Relaxed structures: F-43m CdTe(100) on P42/mnm MgTa2O6(100)

4 cells of CdTe(100) on 2 of MgTa2O6(100), with [01-1] along [001]; the film is strained by +2.0% and −0.6% in the plane and −0.9% along its normal. The learned potential PET-MAD placed the film on the substrate, for up to three pairs of terminations. DFT then relaxed up to 6 Å on each side of the interface, with the rest of the substrate held and the rest of the film rigid, and the same atoms of each slab alone.

The interface (28 Cd, 16 Mg, 96 O, 32 Ta and 28 Te atoms), relaxed in r2SCAN+rVV10:
200
Lattice="0 9.1756 0 -9.4115 0 0 0 0 53.76" pbc="T T F"
O -6.583 2.908 6.689
O -1.877 2.908 6.689
O -6.588 6.266 6.686
O -1.882 6.266 6.686
O -6.279 0 6.822
O -1.573 0 6.822
Mg -7.057 4.588 7.664
Mg -2.352 4.588 7.664
Ta -6.952 1.528 7.794
Ta -2.246 1.528 7.794
Ta -6.952 7.645 7.792
Ta -2.247 7.645 7.792
O -8.205 9.173 8.41
O -3.499 9.173 8.41
O -8.175 2.949 8.649
O -3.469 2.949 8.649
O -8.171 6.227 8.653
O -3.465 6.227 8.653
O -5.72 1.589 9.203
O -1.014 1.589 9.203
O -5.669 4.588 9.235
O -0.963 4.588 9.235
O -5.719 7.586 9.201
O -1.013 7.586 9.201
Mg -9.374 -0.001 10.079
Mg -4.668 -0.001 10.079
Ta -9.398 3.071 10.111
Ta -4.692 3.071 10.111
Ta -9.397 6.106 10.112
Ta -4.691 6.106 10.112
O -8.469 1.605 11.044
O -3.764 1.605 11.044
O -8.511 4.588 11
O -3.806 4.588 11
O -8.471 7.571 11.046
O -3.765 7.571 11.046
O -6.128 2.977 11.519
O -1.422 2.977 11.519
O -6.129 6.199 11.519
O -1.423 6.199 11.519
O -6.168 0 11.568
O -1.462 0 11.568
Ta -7.059 1.539 12.464
Ta -2.353 1.539 12.464
Mg -7.059 4.588 12.464
Mg -2.353 4.588 12.464
Ta -7.059 7.637 12.464
Ta -2.353 7.637 12.464
O -7.955 0 13.361
O -3.25 0 13.361
O -8.009 2.984 13.415
O -3.303 2.984 13.415
O -8.009 6.192 13.415
O -3.303 6.192 13.415
O -5.656 1.604 13.867
O -0.95 1.604 13.867
O -5.603 4.588 13.92
O -0.897 4.588 13.92
O -5.656 7.571 13.867
O -0.95 7.571 13.867
Mg -4.706 0 14.817
Mg 0 0 14.817
Ta -4.706 3.049 14.817
Ta 0 3.049 14.817
Ta -4.706 6.127 14.817
Ta 0 6.127 14.817
O -8.515 4.588 15.714
O -3.809 4.588 15.714
O -8.461 1.604 15.767
O -3.756 1.604 15.767
O -8.461 7.571 15.767
O -3.756 7.571 15.767
O -6.108 2.984 16.22
O -1.403 2.984 16.22
O -6.108 6.192 16.22
O -1.403 6.192 16.22
O -6.162 0 16.273
O -1.456 0 16.273
Ta -7.059 1.539 17.17
Ta -2.353 1.539 17.17
Mg -7.059 4.588 17.17
Mg -2.353 4.588 17.17
Ta -7.059 7.637 17.17
Ta -2.353 7.637 17.17
O -7.955 0 18.067
O -3.25 0 18.067
O -8.009 2.984 18.12
O -3.303 2.984 18.12
O -8.009 6.192 18.12
O -3.303 6.192 18.12
O -5.656 1.604 18.573
O -0.95 1.604 18.573
O -5.603 4.588 18.626
O -0.897 4.588 18.626
O -5.656 7.571 18.573
O -0.95 7.571 18.573
Mg -4.706 0 19.523
Mg 0 0 19.523
Ta -4.706 3.049 19.523
Ta 0 3.049 19.523
Ta -4.706 6.127 19.523
Ta 0 6.127 19.523
O -8.51 4.588 20.409
O -3.81 4.59 20.419
O -8.467 1.597 20.455
O -3.75 1.607 20.451
O -8.467 7.564 20.467
O -3.758 7.561 20.464
O -6.099 2.971 20.946
O -1.391 2.977 20.954
O -6.1 6.199 20.955
O -1.403 6.2 20.965
O -6.146 9.162 21.009
O -1.438 9.158 21.014
Ta -7.057 1.505 21.87
Ta -2.33 1.502 21.864
Mg -7.007 4.585 21.902
Mg -2.349 4.588 21.903
Ta -7.059 7.646 21.894
Ta -2.364 7.641 21.903
O -3.345 0.004 22.716
O -8.094 3.006 22.715
O -3.406 2.983 22.727
O -8.106 6.167 22.748
O -3.426 6.211 22.813
O -8.019 9.171 22.762
O -5.834 1.651 23.347
O -1.153 1.631 23.383
O -5.845 7.513 23.388
O -1.137 7.559 23.396
O -1.142 4.581 23.523
O -5.81 4.587 23.58
Ta -9.313 3.037 24.131
Mg -4.803 0.012 24.189
Ta -4.579 3.068 24.17
Ta -9.348 6.114 24.153
Ta -4.607 6.129 24.294
Mg -9.398 9.153 24.498
O -3.726 4.572 25.001
O -8.568 4.571 25.062
O -4.111 1.647 25.232
O -8.751 1.722 25.225
O -8.814 7.398 25.313
O -4.111 7.594 25.279
Cd -3.878 0.161 27.137
Te -6.558 0.294 27.444
Cd -8.451 5.076 27.443
Te -1.234 0.262 27.488
Te -1.707 4.941 27.496
Te -5.793 5.018 27.464
Cd -6.117 2.568 29.069
Cd -1.439 2.591 29.116
Cd -1.465 7.201 29.196
Cd -6.143 7.3 29.187
Te -8.479 2.642 30.714
Te -3.798 2.61 30.726
Te -8.507 7.194 30.768
Te -3.809 7.223 30.781
Cd -8.506 0.329 32.392
Cd -3.8 0.329 32.392
Cd -8.506 4.917 32.392
Cd -3.8 4.917 32.392
Te -6.153 0.329 33.976
Te -1.447 0.329 33.976
Te -6.153 4.917 33.976
Te -1.447 4.917 33.976
Cd -6.153 2.623 35.628
Cd -1.447 2.623 35.628
Cd -6.153 7.21 35.628
Cd -1.447 7.21 35.628
Te -8.506 2.623 37.212
Te -3.8 2.623 37.212
Te -8.506 7.211 37.212
Te -3.8 7.211 37.212
Cd -8.506 0.329 38.864
Cd -3.8 0.329 38.864
Cd -8.506 4.917 38.864
Cd -3.8 4.917 38.864
Te -6.153 0.329 40.447
Te -1.447 0.329 40.447
Te -6.153 4.917 40.447
Te -1.447 4.917 40.447
Cd -6.153 2.623 42.099
Cd -1.447 2.623 42.099
Cd -6.153 7.21 42.099
Cd -1.447 7.21 42.099
Te -8.522 2.624 43.674
Te -3.784 2.622 43.675
Te -8.49 7.21 43.675
Te -3.816 7.211 43.674
Cd -8.506 0.33 45.337
Cd -3.792 0.328 45.34
Cd -8.498 4.916 45.34
Cd -3.8 4.918 45.337
Te -1.444 0.001 46.977
Te -6.151 0.669 46.966
Cd -1.447 2.629 47
Te -6.149 4.589 46.977
Te -1.445 5.256 46.966
Cd -6.153 7.217 47

The strained slab of F-43m CdTe(100) alone (28 Cd and 28 Te atoms), relaxed in r2SCAN+rVV10:
56
Lattice="0 9.1756 0 -9.4115 0 0 0 0 33.6" pbc="T T F"
Te -6.471 0.283 7.034
Cd -3.823 0.282 7.017
Te -1.174 0.284 7.033
Cd -8.528 4.869 7.017
Te -5.88 4.871 7.033
Te -1.765 4.872 7.034
Cd -6.175 2.577 8.722
Cd -1.47 2.578 8.721
Cd -6.174 7.165 8.721
Cd -1.468 7.166 8.722
Te -8.528 2.593 10.327
Te -3.822 2.562 10.327
Te -8.527 7.149 10.327
Te -3.821 7.181 10.327
Cd -8.529 0.284 11.969
Cd -3.823 0.284 11.969
Cd -8.529 4.871 11.969
Cd -3.823 4.871 11.969
Te -6.176 0.284 13.553
Te -1.47 0.284 13.553
Te -6.176 4.872 13.553
Te -1.47 4.872 13.553
Cd -6.176 2.578 15.204
Cd -1.47 2.578 15.204
Cd -6.176 7.165 15.204
Cd -1.47 7.165 15.204
Te -8.528 2.578 16.788
Te -3.823 2.578 16.788
Te -8.528 7.166 16.788
Te -3.823 7.166 16.788
Cd -8.529 0.284 18.44
Cd -3.823 0.284 18.44
Cd -8.529 4.871 18.44
Cd -3.823 4.871 18.44
Te -6.176 0.284 20.024
Te -1.47 0.284 20.024
Te -6.176 4.872 20.024
Te -1.47 4.872 20.024
Cd -6.176 2.578 21.676
Cd -1.47 2.578 21.676
Cd -6.176 7.165 21.676
Cd -1.47 7.165 21.676
Te -8.545 2.578 23.251
Te -3.807 2.577 23.252
Te -8.513 7.165 23.252
Te -3.839 7.166 23.251
Cd -8.528 0.284 24.914
Cd -3.815 0.283 24.917
Cd -8.521 4.87 24.917
Cd -3.823 4.872 24.914
Te -6.174 0.624 26.543
Te -1.468 5.211 26.543
Cd -1.47 2.584 26.576
Te -6.172 4.544 26.553
Cd -6.176 7.172 26.576
Te -1.466 9.132 26.553

The interface (28 Cd, 16 Mg, 96 O, 32 Ta and 28 Te atoms), relaxed in r2SCAN+rVV10:
200
Lattice="0 9.1756 0 -9.4115 0 0 0 0 56" pbc="T T F"
O -6.583 2.908 6.859
O -1.877 2.908 6.859
O -6.588 6.266 6.855
O -1.882 6.266 6.855
O -6.279 0 6.992
O -1.573 0 6.992
Mg -7.057 4.588 7.834
Mg -2.352 4.588 7.834
Ta -6.952 1.528 7.963
Ta -2.246 1.528 7.963
Ta -6.952 7.645 7.961
Ta -2.247 7.645 7.961
O -8.205 9.173 8.579
O -3.499 9.173 8.579
O -8.175 2.949 8.818
O -3.469 2.949 8.818
O -8.171 6.227 8.822
O -3.465 6.227 8.822
O -5.72 1.589 9.373
O -1.014 1.589 9.373
O -5.669 4.588 9.405
O -0.963 4.588 9.405
O -5.719 7.586 9.37
O -1.013 7.586 9.37
Mg -9.374 -0.001 10.249
Mg -4.668 -0.001 10.249
Ta -9.398 3.071 10.281
Ta -4.692 3.071 10.281
Ta -9.397 6.106 10.282
Ta -4.691 6.106 10.282
O -8.469 1.605 11.214
O -3.764 1.605 11.214
O -8.511 4.588 11.17
O -3.806 4.588 11.17
O -8.471 7.571 11.215
O -3.765 7.571 11.215
O -6.168 0 11.737
O -1.462 0 11.737
O -6.128 2.977 11.689
O -1.422 2.977 11.689
O -6.129 6.199 11.688
O -1.423 6.199 11.688
Ta -7.059 1.539 12.634
Ta -2.353 1.539 12.634
Mg -7.059 4.588 12.634
Mg -2.353 4.588 12.634
Ta -7.059 7.637 12.634
Ta -2.353 7.637 12.634
O -7.955 0 13.53
O -3.25 0 13.53
O -8.009 2.984 13.584
O -3.303 2.984 13.584
O -8.009 6.192 13.584
O -3.303 6.192 13.584
O -5.656 1.604 14.036
O -0.95 1.604 14.036
O -5.656 7.571 14.036
O -0.95 7.571 14.036
O -5.603 4.588 14.09
O -0.897 4.588 14.09
Mg -4.706 0 14.987
Mg 0 0 14.987
Ta -4.706 3.049 14.987
Ta 0 3.049 14.987
Ta -4.706 6.127 14.987
Ta 0 6.127 14.987
O -8.461 1.604 15.937
O -3.756 1.604 15.937
O -8.515 4.588 15.883
O -3.809 4.588 15.883
O -8.461 7.571 15.937
O -3.756 7.571 15.937
O -6.162 0 16.443
O -1.456 0 16.443
O -6.108 2.984 16.389
O -1.403 2.984 16.389
O -6.108 6.192 16.389
O -1.403 6.192 16.389
Ta -7.059 1.539 17.339
Ta -2.353 1.539 17.339
Mg -7.059 4.588 17.339
Mg -2.353 4.588 17.339
Ta -7.059 7.637 17.339
Ta -2.353 7.637 17.339
O -7.955 0 18.236
O -3.25 0 18.236
O -8.009 2.984 18.29
O -3.303 2.984 18.29
O -8.009 6.192 18.29
O -3.303 6.192 18.29
O -5.656 1.604 18.742
O -0.95 1.604 18.742
O -5.656 7.571 18.742
O -0.95 7.571 18.742
O -5.603 4.588 18.795
O -0.897 4.588 18.795
Mg -4.706 0 19.692
Mg 0 0 19.692
Ta -4.706 3.049 19.692
Ta 0 3.049 19.692
Ta -4.706 6.127 19.692
Ta 0 6.127 19.692
O -8.485 1.602 20.614
O -8.536 4.594 20.609
O -3.812 4.586 20.598
O -8.465 7.555 20.64
O -3.766 1.633 20.684
O -3.753 7.562 20.662
O -6.147 3.015 21.047
O -6.175 0.012 21.103
O -1.413 2.998 21.119
O -6.119 6.166 21.09
O -1.408 6.196 21.12
O -1.452 0.005 21.169
Ta -2.306 1.523 22.039
Ta -7.038 1.556 22.014
Ta -7.009 7.646 22.02
Mg -7.064 4.592 22.087
Mg -2.354 4.581 22.064
Ta -2.348 7.619 22.09
O -3.249 0.024 22.94
O -8.084 2.947 22.934
O -7.942 9.171 22.912
O -3.326 6.166 23.011
O -3.288 2.987 23.111
O -7.976 6.288 23.079
O -5.679 1.691 23.363
O -5.619 7.641 23.379
O -1.02 1.597 23.506
O -0.939 7.566 23.459
O -5.749 4.543 23.6
O -1.045 4.551 23.648
Mg -0.017 9.165 24.212
Mg -4.723 0.12 24.329
Ta -4.667 3.184 24.375
Ta -0.002 5.932 24.351
Ta -9.222 2.877 24.529
Ta -4.572 6.351 24.513
O -8.391 4.481 25.18
O -8.57 1.4 25.348
O -3.702 7.715 25.27
O -4.143 4.732 25.481
O -4.71 1.767 25.649
O -0.479 6.721 25.937
Te -6.653 7.552 26.402
Te -1.79 3.09 26.613
Cd -5.21 0.582 27.478
Cd -0.744 5.452 27.687
Cd -0.544 1.371 28.258
Cd -5.521 5.935 28.283
Te -3.149 0.754 29.438
Te -7.556 0.877 29.431
Te -8.002 5.371 29.535
Te -3.096 5.51 29.478
Cd -3.233 3.116 31.045
Cd -7.927 7.754 31.082
Cd -7.916 3.078 31.162
Cd -3.223 7.743 31.176
Te -5.566 3.15 32.698
Te -0.86 3.15 32.698
Te -5.566 7.738 32.698
Te -0.86 7.738 32.698
Cd -5.566 0.855 34.35
Cd -0.86 0.855 34.35
Cd -5.566 5.443 34.35
Cd -0.86 5.443 34.35
Te -7.918 0.856 35.933
Te -3.213 0.856 35.933
Te -7.918 5.444 35.933
Te -3.213 5.444 35.933
Cd -7.918 3.149 37.585
Cd -3.213 3.149 37.585
Cd -7.918 7.737 37.585
Cd -3.213 7.737 37.585
Te -5.566 3.15 39.169
Te -0.86 3.15 39.169
Te -5.566 7.738 39.169
Te -0.86 7.738 39.169
Cd -5.566 0.855 40.821
Cd -0.86 0.855 40.821
Cd -5.566 5.443 40.821
Cd -0.86 5.443 40.821
Te -7.918 0.856 42.404
Te -3.213 0.856 42.404
Te -7.918 5.444 42.404
Te -3.213 5.444 42.404
Cd -7.91 3.124 44.049
Cd -3.21 3.174 44.046
Cd -3.204 7.712 44.049
Cd -7.916 7.762 44.046
Te -0.856 3.162 45.645
Te -5.562 7.75 45.645
Te -5.559 3.156 45.652
Te -0.854 7.744 45.652
Cd -4.921 0.864 47.173
Cd -1.48 0.871 47.166
Cd -6.186 5.459 47.166
Cd -0.215 5.452 47.173
Te -3.197 0.822 49.23
Te -7.903 5.41 49.23

The strained slab of F-43m CdTe(100) alone (28 Cd and 28 Te atoms), relaxed in r2SCAN+rVV10:
56
Lattice="0 9.1756 0 -9.4115 0 0 0 0 38.4" pbc="T T F"
Te -0.661 3.368 7.538
Te -5.363 7.956 7.536
Cd -5.365 0.489 9.594
Cd -0.662 1.664 9.599
Cd -0.647 5.076 9.595
Cd -5.356 6.253 9.599
Te -7.717 1.077 11.086
Te -3.014 1.076 11.089
Te -7.71 5.665 11.089
Te -3.002 5.664 11.086
Cd -7.693 3.37 12.746
Cd -3.026 3.372 12.747
Cd -7.732 7.961 12.747
Cd -2.987 7.957 12.747
Te -5.359 3.368 14.324
Te -0.654 3.368 14.324
Te -5.359 7.955 14.324
Te -0.654 7.955 14.324
Cd -5.359 1.073 15.976
Cd -0.654 1.073 15.976
Cd -5.359 5.661 15.976
Cd -0.654 5.661 15.976
Te -7.712 1.074 17.56
Te -3.006 1.074 17.56
Te -7.712 5.661 17.56
Te -3.006 5.661 17.56
Cd -7.712 3.367 19.212
Cd -3.006 3.367 19.212
Cd -7.712 7.955 19.212
Cd -3.006 7.955 19.212
Te -5.359 3.368 20.795
Te -0.654 3.368 20.795
Te -5.359 7.955 20.795
Te -0.654 7.955 20.795
Cd -5.359 1.073 22.447
Cd -0.654 1.073 22.447
Cd -5.359 5.661 22.447
Cd -0.654 5.661 22.447
Te -7.712 1.074 24.031
Te -3.006 1.074 24.031
Te -7.712 5.661 24.031
Te -3.006 5.661 24.031
Cd -7.704 3.342 25.676
Cd -3.004 3.392 25.672
Cd -2.998 7.929 25.676
Cd -7.71 7.98 25.672
Te -5.353 3.374 27.279
Te -0.65 3.38 27.271
Te -5.356 7.967 27.271
Te -0.648 7.962 27.279
Cd -4.715 1.082 28.799
Cd -1.274 1.089 28.792
Cd -5.98 5.677 28.792
Cd -0.009 5.67 28.799
Te -2.991 1.04 30.857
Te -7.697 5.628 30.857
